Relaxed crystal structures

Nb3MoO8 (Cm), relaxed in r2SCAN+U:
{"group": "Cm", "cell": {"a": 12.699, "b": 4.034, "c": 6.819, "beta": 107.48}, "sites": [["Nb", "2a", 0, 0, 0], ["Nb", "2a", 0.097, 0, 0.5804], ["Nb", "2a", 0.3037, 0, 0.0141], ["Mo", "2a", 0.4032, 0, 0.6029], ["O", "2a", 0.0596, 0, 0.2875], ["O", "2a", 0.143, 0, 0.9359], ["O", "2a", 0.2506, 0, 0.6647], ["O", "2a", 0.3416, 0, 0.2897], ["O", "2a", 0.4591, 0, 0.9453], ["O", "2a", 0.5667, 0, 0.5879], ["O", "2a", 0.8321, 0, 0.9772], ["O", "2a", 0.9449, 0, 0.6518]]}

Pb2MgMoO6 (Fm-3m), relaxed in r2SCAN+U:
{"group": "Fm-3m", "cell": {"a": 7.955}, "sites": [["Pb", "8c", 0.25, 0.25, 0.25], ["Mg", "4b", 0.5, 0.5, 0.5], ["Mo", "4a", 0, 0, 0], ["O", "24e", 0.2409, 0, 0]]}

Pb2MgMoO6 (Pnma), relaxed in r2SCAN+U:
{"group": "Pnma", "cell": {"a": 11.537, "b": 7.873, "c": 5.759}, "sites": [["Pb", "8d", 0.1507, 0.008, 0.7908], ["Mg", "4c", 0.3793, 0.25, 0.7516], ["Mo", "4c", 0.1106, 0.25, 0.2582], ["O", "8d", 0.1347, 0.4892, 0.2235], ["O", "4c", 0.0035, 0.25, 0.0165], ["O", "4c", 0.0102, 0.25, 0.4948], ["O", "4c", 0.2371, 0.25, 0.9654], ["O", "4c", 0.2495, 0.25, 0.4557]]}

Ca2MgMoO6 (P21/c), relaxed in r2SCAN+U:
{"group": "P2_1/n", "cell": {"a": 5.391, "b": 5.551, "c": 7.686, "beta": 89.88}, "sites": [["Ca", "4e", 0.9881, 0.0522, 0.2479], ["Mg", "2c", 0.5, 0, 0.5], ["Mo", "2b", 0.5, 0, 0], ["O", "4e", 0.0887, 0.4726, 0.2596], ["O", "4e", 0.6917, 0.2839, 0.0491], ["O", "4e", 0.2135, 0.1949, 0.9562]]}

Al2MoO6 (P42/mnm), relaxed in r2SCAN+U:
{"group": "P4_2/mnm", "cell": {"a": 4.482, "c": 8.588}, "sites": [["Mo", "2a", 0, 0, 0], ["Al", "4e", 0, 0, 0.3358], ["O", "4f", 0.305, 0.305, 0], ["O", "8j", 0.3021, 0.3021, 0.3335]]}

Li2TiMoO6 (R3), relaxed in r2SCAN:
{"group": "R3", "cell": {"a": 5.051, "c": 13.606}, "sites": [["Mo", "3a", 0, 0, 0.002], ["Ti", "3a", 0, 0, 0.5067], ["Li", "3a", 0, 0, 0.2778], ["Li", "3a", 0, 0, 0.7915], ["O", "9b", 0.0447, 0.3338, 0.0639], ["O", "9b", 0.6546, 0.9496, 0.5659]]}

Li2ZrMoO6 (R3), relaxed in r2SCAN+U:
{"group": "R3", "cell": {"a": 5.167, "c": 13.9}, "sites": [["Mo", "3a", 0, 0, 0.002], ["Zr", "3a", 0, 0, 0.5065], ["Li", "3a", 0, 0, 0.2802], ["Li", "3a", 0, 0, 0.795], ["O", "9b", 0.0365, 0.3256, 0.0653], ["O", "9b", 0.6354, 0.9521, 0.5713]]}

Li16Hf8WMo7O48 (R3), relaxed in r2SCAN+U:
{"group": "R3", "cell": {"a": 10.303, "c": 27.672}, "sites": [["W", "3a", 0, 0, -0.0001], ["Mo", "3a", 0, 0, 0.5004], ["Mo", "9b", 0.5001, 0, 0.001], ["Mo", "9b", 0.5, 0, 0.501], ["Hf", "3a", 0, 0, 0.2527], ["Hf", "3a", 0, 0, 0.7526], ["Hf", "9b", 0.499, -0.0012, 0.2524], ["Hf", "9b", 0.4989, -0.0014, 0.7524], ["Li", "3a", 0, 0, 0.1403], ["Li", "3a", 0, 0, 0.6402], ["Li", "9b", 0.5001, -0.0004, 0.14], ["Li", "9b", 0.4999, 0.0009, 0.6404], ["Li", "3a", 0, 0, 0.3973], ["Li", "3a", 0, 0, 0.8954], ["Li", "9b", 0.4997, 0.0009, 0.3972], ["Li", "9b", 0.5001, 0, 0.8974], ["O", "9b", 0.0199, 0.1643, 0.0338], ["O", "9b", 0.5194, 0.1635, 0.0336], ["O", "9b", 0.0191, 0.6632, 0.0337], ["O", "9b", 0.5194, 0.6634, 0.0336], ["O", "9b", 0.02, 0.1636, 0.5335], ["O", "9b", 0.5194, 0.1634, 0.5337], ["O", "9b", 0.0196, 0.6635, 0.5337], ["O", "9b", 0.5191, 0.6635, 0.5338], ["O", "9b", 0.3191, 0.4757, 0.2863], ["O", "9b", 0.8192, 0.4754, 0.2865], ["O", "9b", 0.3189, 0.9753, 0.2863], ["O", "9b", 0.8191, 0.9757, 0.2864], ["O", "9b", 0.3191, 0.4755, 0.7866], ["O", "9b", 0.8193, 0.4753, 0.7862], ["O", "9b", 0.319, 0.9757, 0.7865], ["O", "9b", 0.8192, 0.9756, 0.7864]]}

Li2HfMoO6 (R3), relaxed in r2SCANh:
{"group": "R3", "cell": {"a": 5.14, "c": 13.804}, "sites": [["Mo", "3a", 0, 0, 0.003], ["Hf", "3a", 0, 0, 0.5064], ["Li", "3a", 0, 0, 0.28], ["Li", "3a", 0, 0, 0.7967], ["O", "9b", 0.0393, 0.3262, 0.0676], ["O", "9b", 0.6374, 0.9507, 0.5732]]}

Li2SnMoO6 (R3), relaxed in r2SCAN+U:
{"group": "R3", "cell": {"a": 5.121, "c": 13.652}, "sites": [["Mo", "3a", 0, 0, 0.002], ["Sn", "3a", 0, 0, 0.5038], ["Li", "3a", 0, 0, 0.282], ["Li", "3a", 0, 0, 0.7936], ["O", "9b", 0.0381, 0.329, 0.0722], ["O", "9b", 0.6389, 0.9541, 0.5766]]}

Li16Hf8WMo7O48 (P1), relaxed in r2SCAN+U:
{"group": "P1", "cell": {"a": 10.053, "b": 10.083, "c": 8.911, "alpha": 89.99, "beta": 90.81, "gamma": 90.05}, "sites": [["Li", "1a", 0.0995, 0, 0.2687], ["Li", "1a", 0.5995, -0.0001, 0.2684], ["Li", "1a", 0.0995, 0.4999, 0.2696], ["Li", "1a", 0.5994, 0.4996, 0.2692], ["Li", "1a", 0.4002, 0.2489, 0.7298], ["Li", "1a", 0.8999, 0.2485, 0.7272], ["Li", "1a", 0.3999, 0.7496, 0.7295], ["Li", "1a", 0.9, 0.7494, 0.7297], ["Li", "1a", 0.1258, 0.2041, 0.5369], ["Li", "1a", 0.6264, 0.2029, 0.5363], ["Li", "1a", 0.1274, 0.7009, 0.5375], ["Li", "1a", 0.626, 0.7027, 0.5366], ["Li", "1a", 0.371, 0.4539, 0.4658], ["Li", "1a", 0.875, 0.4521, 0.4652], ["Li", "1a", 0.3731, 0.9527, 0.4613], ["Li", "1a", 0.8731, 0.9527, 0.4611], ["Hf", "1a", 0.1263, 0.1975, 0.9556], ["Hf", "1a", 0.6254, 0.1987, 0.9556], ["Hf", "1a", 0.124, 0.7001, 0.9559], ["Hf", "1a", 0.6253, 0.6986, 0.9556], ["Hf", "1a", 0.3747, 0.4483, 0.0428], ["Hf", "1a", 0.8745, 0.4493, 0.0426], ["Hf", "1a", 0.375, 0.9483, 0.0427], ["Hf", "1a", 0.8739, 0.9492, 0.043], ["W", "1a", 0.1243, 0.4526, 0.7188], ["Mo", "1a", 0.6249, 0.4528, 0.714], ["Mo", "1a", 0.1247, 0.9527, 0.7135], ["Mo", "1a", 0.625, 0.9528, 0.7137], ["Mo", "1a", 0.3749, 0.2029, 0.2843], ["Mo", "1a", 0.875, 0.2033, 0.2842], ["Mo", "1a", 0.3745, 0.7025, 0.2843], ["Mo", "1a", 0.8745, 0.7028, 0.2844], ["O", "1a", 0.0006, 0.1042, 0.0955], ["O", "1a", 0.501, 0.1035, 0.0954], ["O", "1a", 0.0005, 0.6044, 0.0961], ["O", "1a", 0.5003, 0.6037, 0.0953], ["O", "1a", 0.4993, 0.3538, 0.9028], ["O", "1a", 1.0019, 0.3559, 0.9023], ["O", "1a", 0.4991, 0.8536, 0.9025], ["O", "1a", 0.999, 0.8546, 0.9033], ["O", "1a", 0.0079, 0.3666, 0.597], ["O", "1a", 0.5083, 0.367, 0.596], ["O", "1a", 0.0078, 0.8674, 0.5958], ["O", "1a", 0.5082, 0.8674, 0.5957], ["O", "1a", 0.4917, 0.1175, 0.4023], ["O", "1a", 0.9914, 0.1175, 0.4023], ["O", "1a", 0.491, 0.6171, 0.4025], ["O", "1a", 0.9906, 0.6173, 0.4028], ["O", "1a", 0.025, 0.101, 0.7675], ["O", "1a", 0.5252, 0.1012, 0.7671], ["O", "1a", 0.0231, 0.6026, 0.7684], ["O", "1a", 0.5248, 0.601, 0.7672], ["O", "1a", 0.4751, 0.351, 0.2299], ["O", "1a", 0.9749, 0.3516, 0.2307], ["O", "1a", 0.4746, 0.8511, 0.2313], ["O", "1a", 0.9744, 0.8514, 0.2315], ["O", "1a", 0.2225, 0.299, 0.7695], ["O", "1a", 0.7217, 0.3009, 0.7689], ["O", "1a", 0.2209, 0.8006, 0.7688], ["O", "1a", 0.7211, 0.8007, 0.7687], ["O", "1a", 0.2786, 0.0506, 0.2294], ["O", "1a", 0.7783, 0.0511, 0.2293], ["O", "1a", 0.2782, 0.5505, 0.2287], ["O", "1a", 0.778, 0.5508, 0.2281], ["O", "1a", 0.2299, 0.0283, 0.5847], ["O", "1a", 0.7302, 0.0285, 0.5848], ["O", "1a", 0.2291, 0.5285, 0.5862], ["O", "1a", 0.7299, 0.5286, 0.5849], ["O", "1a", 0.27, 0.2785, 0.4132], ["O", "1a", 0.7696, 0.2787, 0.413], ["O", "1a", 0.2693, 0.7782, 0.4129], ["O", "1a", 0.7689, 0.7782, 0.4129], ["O", "1a", 0.2379, 0.0334, 0.9063], ["O", "1a", 0.7376, 0.0341, 0.9058], ["O", "1a", 0.2356, 0.5328, 0.9059], ["O", "1a", 0.7377, 0.5341, 0.9059], ["O", "1a", 0.2623, 0.2837, 0.0924], ["O", "1a", 0.7629, 0.284, 0.0914], ["O", "1a", 0.2622, 0.7837, 0.092], ["O", "1a", 0.7618, 0.7844, 0.0921]]}

Li16Hf8WMo7O48 (P1), relaxed in r2SCAN+U:
{"group": "P1", "cell": {"a": 11.019, "b": 10.981, "c": 10.98, "alpha": 56.1, "beta": 55.84, "gamma": 55.89}, "sites": [["Hf", "1a", 0.001, 0.001, 0.001], ["Mo", "1a", 0.5052, 0.0017, -0.0044], ["Mo", "1a", 0.0071, 0.5037, -0.0066], ["Mo", "1a", 0.0065, 0.0003, 0.498], ["Mo", "1a", 0.5202, 0.4917, -0.0017], ["Mo", "1a", 0.5059, 0.017, 0.4866], ["Mo", "1a", 0.0067, 0.5024, 0.4955], ["Mo", "1a", 0.5041, 0.5015, 0.4866], ["Hf", "1a", 0.256, 0.2557, 0.2472], ["Hf", "1a", 0.7712, 0.2453, 0.2481], ["Hf", "1a", 0.2553, 0.7602, 0.2383], ["Hf", "1a", 0.2505, 0.249, 0.7547], ["Hf", "1a", 0.7574, 0.7497, 0.2501], ["Hf", "1a", 0.7568, 0.2534, 0.7466], ["W", "1a", 0.2627, 0.7464, 0.7453], ["Hf", "1a", 0.7562, 0.754, 0.7471], ["Li", "1a", 0.1502, 0.1401, 0.1378], ["Li", "1a", 0.65, 0.1326, 0.1329], ["Li", "1a", 0.1423, 0.6497, 0.1338], ["Li", "1a", 0.1413, 0.1456, 0.6405], ["Li", "1a", 0.6478, 0.6458, 0.1329], ["Li", "1a", 0.6378, 0.147, 0.6407], ["Li", "1a", 0.1488, 0.6409, 0.6329], ["Li", "1a", 0.647, 0.6391, 0.6372], ["Li", "1a", 0.3929, 0.4048, 0.3942], ["Li", "1a", 0.9, 0.3995, 0.3954], ["Li", "1a", 0.3992, 0.8984, 0.3878], ["Li", "1a", 0.4016, 0.3988, 0.8826], ["Li", "1a", 0.8988, 0.8982, 0.39], ["Li", "1a", 0.913, 0.3935, 0.8824], ["Li", "1a", 0.395, 0.8928, 0.8949], ["Li", "1a", 0.8977, 0.896, 0.8971], ["O", "1a", 0.0615, 0.1761, 0.3682], ["O", "1a", 0.5517, 0.1906, 0.369], ["O", "1a", 0.0549, 0.6801, 0.3679], ["O", "1a", 0.0629, 0.1917, 0.8467], ["O", "1a", 0.5529, 0.6808, 0.3685], ["O", "1a", 0.5566, 0.1792, 0.8638], ["O", "1a", 0.0637, 0.6792, 0.8635], ["O", "1a", 0.556, 0.6769, 0.8657], ["O", "1a", 0.3734, 0.0582, 0.1724], ["O", "1a", 0.858, 0.058, 0.1931], ["O", "1a", 0.3792, 0.5487, 0.1706], ["O", "1a", 0.3755, 0.0506, 0.6729], ["O", "1a", 0.8716, 0.5553, 0.1719], ["O", "1a", 0.8777, 0.0531, 0.6745], ["O", "1a", 0.3614, 0.5697, 0.6729], ["O", "1a", 0.8729, 0.5551, 0.6733], ["O", "1a", 0.1826, 0.3763, 0.0484], ["O", "1a", 0.6926, 0.3738, 0.0451], ["O", "1a", 0.1985, 0.8536, 0.0509], ["O", "1a", 0.1838, 0.3748, 0.543], ["O", "1a", 0.6793, 0.8725, 0.0505], ["O", "1a", 0.6724, 0.3745, 0.5536], ["O", "1a", 0.182, 0.8669, 0.5553], ["O", "1a", 0.6748, 0.8723, 0.5498], ["O", "1a", 0.1097, 0.4462, 0.3044], ["O", "1a", 0.612, 0.4469, 0.3045], ["O", "1a", 0.1108, 0.9448, 0.3086], ["O", "1a", 0.1109, 0.4457, 0.8069], ["O", "1a", 0.6035, 0.9417, 0.3154], ["O", "1a", 0.6052, 0.4449, 0.8098], ["O", "1a", 0.1249, 0.9261, 0.7903], ["O", "1a", 0.6097, 0.9443, 0.8059], ["O", "1a", 0.3172, 0.1066, 0.4386], ["O", "1a", 0.8142, 0.1114, 0.4449], ["O", "1a", 0.3155, 0.6056, 0.4353], ["O", "1a", 0.3149, 0.1069, 0.9402], ["O", "1a", 0.8135, 0.6062, 0.4398], ["O", "1a", 0.8079, 0.107, 0.9357], ["O", "1a", 0.3055, 0.6197, 0.9232], ["O", "1a", 0.8177, 0.6097, 0.9354], ["O", "1a", 0.4469, 0.317, 0.0994], ["O", "1a", 0.9541, 0.3109, 0.1022], ["O", "1a", 0.4497, 0.8119, 0.1026], ["O", "1a", 0.4425, 0.3167, 0.6015], ["O", "1a", 0.945, 0.8029, 0.1018], ["O", "1a", 0.946, 0.314, 0.5983], ["O", "1a", 0.4337, 0.8009, 0.6157], ["O", "1a", 0.9452, 0.8135, 0.6011]]}
